Relaxed surfaces of Cu3Sn (P63/mmc)

Miller indices refer to the conventional cell with roughly a = 5.5 Å, c = 4.3 Å. A slab's termination, or an adsorbate's site, needn't be the most stable one. Unless it was free, the lattice is the bulk crystal's, which may come from another functional.

A (10-10) slab (12 Cu and 4 Sn atoms), relaxed in r2SCAN:
16
Lattice="4.2703 0 0 0 5.5109 0 0 0 22.2343" pbc="T T F"
Sn 3.203 0 7.078
Cu 3.203 2.755 7.488
Cu 1.068 1.458 7.955
Cu 1.068 4.053 7.955
Cu 3.203 1.406 9.537
Cu 3.203 4.105 9.537
Cu 1.068 2.755 10.135
Sn 1.068 0 10.302
Sn 3.203 2.755 11.932
Cu 3.203 0 12.1
Cu 1.068 1.349 12.697
Cu 1.068 4.162 12.697
Cu 3.203 1.298 14.279
Cu 3.203 4.213 14.279
Cu 1.068 0 14.746
Sn 1.068 2.755 15.156

A (10-10) slab with H added as an adsorbate (24 Cu, 1 H and 8 Sn atoms), relaxed in r2SCAN with the first 16 atoms held:
33
Lattice="4.2703 5.5109 0 -4.2703 5.5109 0 0 0 22.2343" pbc="T T F"
Sn -1.068 5.511 5.828
Sn 3.203 5.511 5.828
Cu -1.068 2.755 6.238
Cu -1.068 8.266 6.238
Cu 1.068 1.458 6.705
Cu 1.068 4.053 6.705
Cu 1.068 6.968 6.705
Cu 1.068 9.564 6.705
Cu -1.068 1.406 8.287
Cu -1.068 4.105 8.287
Cu -1.068 6.917 8.287
Cu -1.068 9.615 8.287
Cu 1.068 2.755 8.885
Cu 1.068 8.266 8.885
Sn -3.203 5.511 9.052
Sn 1.068 5.511 9.052
Sn -1.071 2.753 10.723
Sn -1.071 8.269 10.723
Cu -1.069 5.511 10.79
Cu 3.197 5.511 10.888
Cu -3.2 4.181 11.441
Cu 1.061 4.174 11.44
Cu -3.2 6.841 11.441
Cu 1.061 6.848 11.44
Cu -1.035 4.209 13.04
Cu -1.035 6.813 13.04
Cu -1.005 1.298 13.08
Cu -1.005 9.724 13.08
Cu -3.137 5.511 13.549
Cu 1.139 5.511 13.494
Sn 1.102 2.788 13.883
Sn 1.102 8.234 13.883
H -1.455 5.511 14.059

A (10-10) slab with H added as an adsorbate (24 Cu, 1 H and 8 Sn atoms), relaxed in r2SCAN with the first 16 atoms held:
33
Lattice="4.2703 5.5109 0 -4.2703 5.5109 0 0 0 22.2343" pbc="T T F"
Sn -1.068 5.511 5.828
Sn 3.203 5.511 5.828
Cu -1.068 2.755 6.238
Cu -1.068 8.266 6.238
Cu 1.068 1.458 6.705
Cu 1.068 4.053 6.705
Cu 1.068 6.968 6.705
Cu 1.068 9.564 6.705
Cu -1.068 1.406 8.287
Cu -1.068 4.105 8.287
Cu -1.068 6.917 8.287
Cu -1.068 9.615 8.287
Cu 1.068 2.755 8.885
Cu 1.068 8.266 8.885
Sn -3.203 5.511 9.052
Sn 1.068 5.511 9.052
Sn -1.068 2.754 10.722
Sn -1.068 8.27 10.723
Cu -1.068 5.511 10.784
Cu 3.203 5.512 10.872
Cu -3.202 4.183 11.447
Cu 1.066 4.183 11.447
Cu -3.202 6.841 11.446
Cu 1.066 6.841 11.446
Cu -1.068 4.186 13.025
Cu -1.068 6.835 13.023
Cu 3.203 4.229 13.081
Cu 3.203 6.798 13.08
Cu -3.166 5.512 13.534
Cu 1.031 5.512 13.534
Sn 1.068 2.757 13.885
Sn 1.067 8.267 13.885
H -1.068 5.511 14.047

A (10-10) slab with H added as an adsorbate (24 Cu, 1 H and 8 Sn atoms), relaxed in r2SCAN with the first 16 atoms held:
33
Lattice="4.2703 5.5109 0 -4.2703 5.5109 0 0 0 22.2343" pbc="T T F"
Sn -1.068 5.511 5.828
Sn 3.203 5.511 5.828
Cu -1.068 2.755 6.238
Cu -1.068 8.266 6.238
Cu 1.068 1.458 6.705
Cu 1.068 4.053 6.705
Cu 1.068 6.968 6.705
Cu 1.068 9.564 6.705
Cu -1.068 1.406 8.287
Cu -1.068 4.105 8.287
Cu -1.068 6.917 8.287
Cu -1.068 9.615 8.287
Cu 1.068 2.755 8.885
Cu 1.068 8.266 8.885
Sn -3.203 5.511 9.052
Sn 1.068 5.511 9.052
Sn -1.054 2.755 10.669
Sn -1.081 8.266 10.669
Cu -1.068 5.511 10.881
Cu 3.203 5.511 10.881
Cu -3.203 4.145 11.439
Cu 1.068 6.876 11.439
Cu 1.068 4.169 11.491
Cu -3.203 6.853 11.491
Cu -1.043 4.192 13.051
Cu 3.178 4.192 13.051
Cu -1.093 6.83 13.051
Cu 3.228 6.83 13.051
Cu -3.203 5.488 13.494
Cu 1.068 5.534 13.494
Sn 1.068 8.266 13.885
Sn 1.068 2.755 14.052
H 1.068 2.755 15.785

A (10-10) slab with Cl added as an adsorbate (1 Cl, 24 Cu and 8 Sn atoms), relaxed in r2SCAN with the first 16 atoms held:
33
Lattice="4.2703 5.5109 0 -4.2703 5.5109 0 0 0 22.2343" pbc="T T F"
Sn -1.068 5.511 5.828
Sn 3.203 5.511 5.828
Cu -1.068 2.755 6.238
Cu -1.068 8.266 6.238
Cu 1.068 1.458 6.705
Cu 1.068 4.053 6.705
Cu 1.068 6.968 6.705
Cu 1.068 9.564 6.705
Cu -1.068 1.406 8.287
Cu -1.068 4.105 8.287
Cu -1.068 6.917 8.287
Cu -1.068 9.615 8.287
Cu 1.068 2.755 8.885
Cu 1.068 8.266 8.885
Sn -3.203 5.511 9.052
Sn 1.068 5.511 9.052
Sn -1.069 2.729 10.707
Sn -1.067 8.295 10.709
Cu -1.07 5.514 10.779
Cu 3.201 5.511 10.903
Cu 1.058 4.182 11.425
Cu 1.059 6.839 11.428
Cu -3.187 4.214 11.491
Cu -3.187 6.814 11.491
Cu -1.034 4.193 12.969
Cu -1.033 6.836 12.973
Cu -1.007 1.304 13.103
Cu -1.007 9.714 13.107
Cu 1.154 5.511 13.499
Cu -3.181 5.513 13.65
Sn 1.099 2.795 13.848
Sn 1.108 8.231 13.848
Cl -1.238 5.521 15.09

A (10-10) slab with Cl added as an adsorbate (1 Cl, 24 Cu and 8 Sn atoms), relaxed in r2SCAN with the first 16 atoms held:
33
Lattice="4.2703 5.5109 0 -4.2703 5.5109 0 0 0 22.2343" pbc="T T F"
Sn -1.068 5.511 5.828
Sn 3.203 5.511 5.828
Cu -1.068 2.755 6.238
Cu -1.068 8.266 6.238
Cu 1.068 1.458 6.705
Cu 1.068 4.053 6.705
Cu 1.068 6.968 6.705
Cu 1.068 9.564 6.705
Cu -1.068 1.406 8.287
Cu -1.068 4.105 8.287
Cu -1.068 6.917 8.287
Cu -1.068 9.615 8.287
Cu 1.068 2.755 8.885
Cu 1.068 8.266 8.885
Sn -3.203 5.511 9.052
Sn 1.068 5.511 9.052
Sn -1.05 2.723 10.687
Sn -1.086 8.234 10.687
Cu -1.082 5.468 10.865
Cu 3.217 5.468 10.865
Cu 1.068 4.191 11.361
Cu 1.068 6.855 11.435
Cu -3.203 4.149 11.577
Cu -3.203 6.741 11.618
Cu -1.067 4.145 13.048
Cu 3.202 4.145 13.048
Cu -1.063 6.759 13.022
Cu 3.198 6.759 13.022
Cu 1.068 5.47 13.482
Cu -3.203 5.389 13.761
Sn 1.068 2.764 13.889
Sn 1.068 8.157 13.948
Cl -3.203 6.524 15.829

A (10-10) slab with S added as an adsorbate (24 Cu, 1 S and 8 Sn atoms), relaxed in r2SCAN with the first 16 atoms held:
33
Lattice="4.2703 5.5109 0 -4.2703 5.5109 0 0 0 22.2343" pbc="T T F"
Sn -1.068 5.511 5.828
Sn 3.203 5.511 5.828
Cu -1.068 2.755 6.238
Cu -1.068 8.266 6.238
Cu 1.068 1.458 6.705
Cu 1.068 4.053 6.705
Cu 1.068 6.968 6.705
Cu 1.068 9.564 6.705
Cu -1.068 1.406 8.287
Cu -1.068 4.105 8.287
Cu -1.068 6.917 8.287
Cu -1.068 9.615 8.287
Cu 1.068 2.755 8.885
Cu 1.068 8.266 8.885
Sn -3.203 5.511 9.052
Sn 1.068 5.511 9.052
Sn -1.068 2.753 10.719
Cu -1.067 5.514 10.744
Sn -1.067 8.275 10.718
Cu 3.203 5.514 10.867
Cu -3.218 4.213 11.482
Cu 1.084 4.211 11.482
Cu -3.217 6.817 11.481
Cu 1.084 6.815 11.482
Cu -1.067 4.167 12.928
Cu -1.067 6.863 12.928
Cu 3.204 4.239 13.101
Cu 3.204 6.783 13.099
Cu -3.171 5.514 13.668
Cu 1.037 5.512 13.668
Sn 1.066 2.758 13.904
Sn 1.071 8.269 13.904
S -1.066 5.514 14.758

A (10-10) slab with S added as an adsorbate (24 Cu, 1 S and 8 Sn atoms), relaxed in r2SCAN with the first 16 atoms held:
33
Lattice="4.2703 5.5109 0 -4.2703 5.5109 0 0 0 22.2343" pbc="T T F"
Sn -1.068 5.511 5.828
Sn 3.203 5.511 5.828
Cu -1.068 2.755 6.238
Cu -1.068 8.266 6.238
Cu 1.068 1.458 6.705
Cu 1.068 4.053 6.705
Cu 1.068 6.968 6.705
Cu 1.068 9.564 6.705
Cu -1.068 1.406 8.287
Cu -1.068 4.105 8.287
Cu -1.068 6.917 8.287
Cu -1.068 9.615 8.287
Cu 1.068 2.755 8.885
Cu 1.068 8.266 8.885
Sn -3.203 5.511 9.052
Sn 1.068 5.511 9.052
Sn -1.064 2.792 10.652
Sn -1.048 8.309 10.704
Cu 3.206 5.54 10.843
Cu -1.067 5.518 10.855
Cu 1.068 6.879 11.412
Cu 1.086 4.19 11.462
Cu -3.196 6.865 11.462
Cu -3.203 4.215 11.573
Cu -1.057 1.373 12.976
Cu -1.121 4.198 13.045
Cu -1.09 6.836 12.993
Cu 3.157 4.324 13.072
Cu 0.959 5.529 13.492
Cu -3.164 5.677 13.651
Sn 1.036 2.829 13.912
Sn 1.125 8.145 13.965
S -0.063 9.988 15.116
